Relaxed crystal structures

ErRh4B4 (Ccce), relaxed in r2SCAN:
{"group": "Ccce", "origin": 2, "cell": {"a": 7.466, "b": 22.255, "c": 7.474}, "sites": [["Er", "4a", 0, 0.25, 0.25], ["Er", "8f", 0, 0.5829, 0.25], ["Rh", "16i", 0.1165, 0.0413, 0.0955], ["Rh", "16i", 0.1482, 0.2064, 0.6284], ["Rh", "16i", 0.1528, 0.1244, 0.3661], ["B", "16i", 0.1394, 0.1396, 0.0804], ["B", "16i", 0.1464, 0.1971, 0.9169], ["B", "16i", 0.1689, 0.0288, 0.3892]]}

Ir4B5 (P63/mmc), relaxed in r2SCAN:
{"group": "P6_3/mmc", "cell": {"a": 3.004, "c": 23.904}, "sites": [["B", "2c", "1/3", "2/3", 0.25], ["Ir", "4f", "1/3", "2/3", 0.6926], ["B", "4f", "1/3", "2/3", 0.1362], ["B", "4f", "1/3", "2/3", 0.6004], ["Ir", "4f", "1/3", "2/3", 0.0491]]}

Nb3Hg2B4 (P-3m1), relaxed in r2SCAN:
{"group": "P-3m1", "cell": {"a": 3.136, "c": 13.697}, "sites": [["Nb", "1a", 0, 0, 0], ["Nb", "2c", 0, 0, 0.2326], ["B", "2d", "1/3", "2/3", 0.1218], ["B", "2d", "1/3", "2/3", 0.8789], ["Hg", "2d", "1/3", "2/3", 0.4062]]}

Ti4Cd4B7 (P-3m1), relaxed in r2SCAN:
{"group": "P-3m1", "cell": {"a": 3.029, "c": 46.241}, "sites": [["Ti", "2c", 0, 0, 0.0349], ["Ti", "2c", 0, 0, 0.1044], ["Ti", "2c", 0, 0, 0.1743], ["Ti", "2c", 0, 0, 0.2424], ["B", "2d", "1/3", "2/3", 0], ["B", "2d", "1/3", "2/3", 0.0697], ["B", "2d", "1/3", "2/3", 0.9303], ["B", "2d", "1/3", "2/3", 0.1393], ["B", "2d", "1/3", "2/3", 0.8606], ["B", "2d", "1/3", "2/3", 0.2092], ["B", "2d", "1/3", "2/3", 0.7906], ["Cd", "2d", "1/3", "2/3", 0.2947], ["Cd", "2d", "1/3", "2/3", 0.6491], ["Cd", "2d", "1/3", "2/3", 0.4088], ["Cd", "2d", "1/3", "2/3", 0.5309]]}

Ti4Cd2Zn2B7 (P-3m1), relaxed in r2SCAN:
{"group": "P-3m1", "cell": {"a": 3.021, "c": 43.188}, "sites": [["Ti", "2c", 0, 0, 0.0374], ["Ti", "2c", 0, 0, 0.1119], ["Ti", "2c", 0, 0, 0.1868], ["Ti", "2c", 0, 0, 0.26], ["B", "2d", "1/3", "2/3", 0], ["B", "2d", "1/3", "2/3", 0.0746], ["B", "2d", "1/3", "2/3", 0.9253], ["B", "2d", "1/3", "2/3", 0.1493], ["B", "2d", "1/3", "2/3", 0.8506], ["B", "2d", "1/3", "2/3", 0.2242], ["B", "2d", "1/3", "2/3", 0.7755], ["Zn", "2d", "1/3", "2/3", 0.3105], ["Zn", "2d", "1/3", "2/3", 0.6439], ["Cd", "2d", "1/3", "2/3", 0.4092], ["Cd", "2d", "1/3", "2/3", 0.5303]]}

Ti4HgCdZn2B7 (P-3m1), relaxed in r2SCAN:
{"group": "P-3m1", "cell": {"a": 3.018, "c": 44.475}, "sites": [["Ti", "2c", 0, 0, 0.0363], ["Ti", "2c", 0, 0, 0.1087], ["Ti", "2c", 0, 0, 0.1815], ["Ti", "2c", 0, 0, 0.2527], ["B", "2d", "1/3", "2/3", 0], ["B", "2d", "1/3", "2/3", 0.0725], ["B", "2d", "1/3", "2/3", 0.9275], ["B", "2d", "1/3", "2/3", 0.1451], ["B", "2d", "1/3", "2/3", 0.8549], ["B", "2d", "1/3", "2/3", 0.2178], ["B", "2d", "1/3", "2/3", 0.7819], ["Zn", "2d", "1/3", "2/3", 0.3019], ["Zn", "2d", "1/3", "2/3", 0.6535], ["Cd", "2d", "1/3", "2/3", 0.3991], ["Hg", "2d", "1/3", "2/3", 0.5352]]}

MgCdB (P-3m1), relaxed in r2SCAN:
{"group": "P-3m1", "cell": {"a": 3.147, "c": 10.673}, "sites": [["Mg", "2c", 0, 0, 0.1539], ["B", "2d", "1/3", "2/3", 0.0014], ["Cd", "2d", "1/3", "2/3", 0.3834]]}

Ti4Cd4InB6 (P3m1), relaxed in r2SCAN:
{"group": "P3m1", "cell": {"a": 3.037, "c": 25.607}, "sites": [["Ti", "1a", 0, 0, 0], ["Ti", "1a", 0, 0, 0.1228], ["Ti", "1a", 0, 0, 0.2494], ["Ti", "1a", 0, 0, 0.3722], ["B", "1b", "1/3", "2/3", 0.0599], ["B", "1c", "2/3", "1/3", 0.0595], ["B", "1b", "1/3", "2/3", 0.1861], ["B", "1c", "2/3", "1/3", 0.1861], ["B", "1b", "1/3", "2/3", 0.3122], ["B", "1c", "2/3", "1/3", 0.3125], ["In", "1b", "1/3", "2/3", 0.4667], ["Cd", "1c", "2/3", "1/3", 0.5821], ["Cd", "1b", "1/3", "2/3", 0.6962], ["Cd", "1c", "2/3", "1/3", 0.8032], ["Cd", "1b", "1/3", "2/3", 0.9055]]}

Ti4Cd4InB6 (P3m1), relaxed in PBEsol:
{"group": "P3m1", "cell": {"a": 3.027, "c": 25.044}, "sites": [["Ti", "1a", 0, 0, 0], ["Ti", "1a", 0, 0, 0.1243], ["Ti", "1a", 0, 0, 0.2522], ["Ti", "1a", 0, 0, 0.3765], ["B", "1b", "1/3", "2/3", 0.0607], ["B", "1c", "2/3", "1/3", 0.0604], ["B", "1b", "1/3", "2/3", 0.1883], ["B", "1c", "2/3", "1/3", 0.1882], ["B", "1b", "1/3", "2/3", 0.3159], ["B", "1c", "2/3", "1/3", 0.3161], ["In", "1b", "1/3", "2/3", 0.472], ["Cd", "1c", "2/3", "1/3", 0.5855], ["Cd", "1b", "1/3", "2/3", 0.696], ["Cd", "1c", "2/3", "1/3", 0.8023], ["Cd", "1b", "1/3", "2/3", 0.9048]]}

Hf4Cd4InB6 (P3m1), relaxed in r2SCAN:
{"group": "P3m1", "cell": {"a": 3.166, "c": 25.134}, "sites": [["Hf", "1a", 0, 0, 0], ["Hf", "1a", 0, 0, 0.1351], ["Hf", "1a", 0, 0, 0.2738], ["Hf", "1a", 0, 0, 0.4089], ["B", "1b", "1/3", "2/3", 0.0665], ["B", "1c", "2/3", "1/3", 0.0661], ["B", "1b", "1/3", "2/3", 0.2045], ["B", "1c", "2/3", "1/3", 0.2044], ["B", "1b", "1/3", "2/3", 0.3424], ["B", "1c", "2/3", "1/3", 0.3426], ["In", "1b", "1/3", "2/3", 0.5086], ["Cd", "1c", "2/3", "1/3", 0.6108], ["Cd", "1b", "1/3", "2/3", 0.7077], ["Cd", "1c", "2/3", "1/3", 0.8047], ["Cd", "1b", "1/3", "2/3", 0.9009]]}

Ti4Cd3ZnB7 (P-3m1), relaxed in r2SCAN:
{"group": "P-3m1", "cell": {"a": 3.019, "c": 45.26}, "sites": [["Ti", "2c", 0, 0, 0.0357], ["Ti", "2c", 0, 0, 0.1068], ["Ti", "2c", 0, 0, 0.1783], ["Ti", "2c", 0, 0, 0.2482], ["B", "2d", "1/3", "2/3", 0], ["B", "2d", "1/3", "2/3", 0.0713], ["B", "2d", "1/3", "2/3", 0.9287], ["B", "2d", "1/3", "2/3", 0.1425], ["B", "2d", "1/3", "2/3", 0.8574], ["B", "2d", "1/3", "2/3", 0.214], ["B", "2d", "1/3", "2/3", 0.7857], ["Zn", "2d", "1/3", "2/3", 0.2961], ["Cd", "2d", "1/3", "2/3", 0.6526], ["Cd", "2d", "1/3", "2/3", 0.4066], ["Cd", "2d", "1/3", "2/3", 0.5317]]}

Ti4Cd3ZnB7 (P-3m1), relaxed in r2SCAN:
{"group": "P-3m1", "cell": {"a": 3.018, "c": 90.685}, "sites": [["Zn", "2d", "1/3", "2/3", 0.0113], ["Ti", "2c", 0, 0, 0.0354], ["Ti", "2c", 0, 0, 0.0703], ["Ti", "2c", 0, 0, 0.106], ["Ti", "2c", 0, 0, 0.1415], ["Ti", "2c", 0, 0, 0.1772], ["Ti", "2c", 0, 0, 0.2127], ["Ti", "2c", 0, 0, 0.2484], ["Ti", "2c", 0, 0, 0.2833], ["B", "2d", "1/3", "2/3", 0.0525], ["B", "2d", "1/3", "2/3", 0.9476], ["B", "2d", "1/3", "2/3", 0.0882], ["B", "2d", "1/3", "2/3", 0.9118], ["B", "2d", "1/3", "2/3", 0.1238], ["B", "2d", "1/3", "2/3", 0.8762], ["B", "2d", "1/3", "2/3", 0.1593], ["B", "2d", "1/3", "2/3", 0.8407], ["B", "2d", "1/3", "2/3", 0.1949], ["B", "2d", "1/3", "2/3", 0.8051], ["B", "2d", "1/3", "2/3", 0.2305], ["B", "2d", "1/3", "2/3", 0.7695], ["B", "2d", "1/3", "2/3", 0.2662], ["B", "2d", "1/3", "2/3", 0.7337], ["Zn", "2d", "1/3", "2/3", 0.3072], ["Cd", "2d", "1/3", "2/3", 0.6673], ["Cd", "2d", "1/3", "2/3", 0.3621], ["Cd", "2d", "1/3", "2/3", 0.6078], ["Cd", "2d", "1/3", "2/3", 0.423], ["Cd", "2d", "1/3", "2/3", 0.5459], ["Cd", "2d", "1/3", "2/3", 0.4848]]}

Ti4Cd3ZnB7 (Cmcm), relaxed in r2SCAN:
{"group": "Cmcm", "cell": {"a": 3.241, "b": 71.586, "c": 3.028}, "sites": [["Ti", "4c", 0, 0.0182, 0.25], ["Ti", "4c", 0, 0.9451, 0.25], ["Ti", "4c", 0, 0.0915, 0.25], ["Ti", "4c", 0, 0.8732, 0.25], ["B", "4c", 0, 0.4939, 0.25], ["B", "4c", 0, 0.4695, 0.25], ["B", "4c", 0, 0.5426, 0.25], ["B", "4c", 0, 0.567, 0.25], ["B", "4c", 0, 0.4209, 0.25], ["B", "4c", 0, 0.3962, 0.25], ["B", "4c", 0, 0.6159, 0.25], ["Zn", "4c", 0, 0.6485, 0.25], ["Cd", "4c", 0, 0.8268, 0.25], ["Cd", "4c", 0, 0.7039, 0.25], ["Cd", "4c", 0, 0.7654, 0.25]]}
